Relaxed crystal structures

LuCuSn (P63mc), relaxed in r2SCAN:
{"group": "P6_3mc", "cell": {"a": 4.462, "c": 7.13}, "sites": [["Lu", "2a", 0, 0, 0], ["Cu", "2b", "1/3", "2/3", 0.1684], ["Sn", "2b", "1/3", "2/3", 0.7691]]}

BaMgSn (P4/nmm), relaxed in LDA:
{"group": "P4/nmm", "origin": 2, "cell": {"a": 4.817, "c": 7.959}, "sites": [["Mg", "2a", 0.75, 0.25, 0], ["Ba", "2c", 0.25, 0.25, 0.667], ["Sn", "2c", 0.25, 0.25, 0.2144]]}

ZrSnTe (P4/nmm), relaxed in r2SCAN:
{"group": "P4/nmm", "origin": 2, "cell": {"a": 4.094, "c": 8.801}, "sites": [["Sn", "2a", 0.75, 0.25, 0], ["Te", "2c", 0.25, 0.25, 0.6199], ["Zr", "2c", 0.25, 0.25, 0.2636]]}
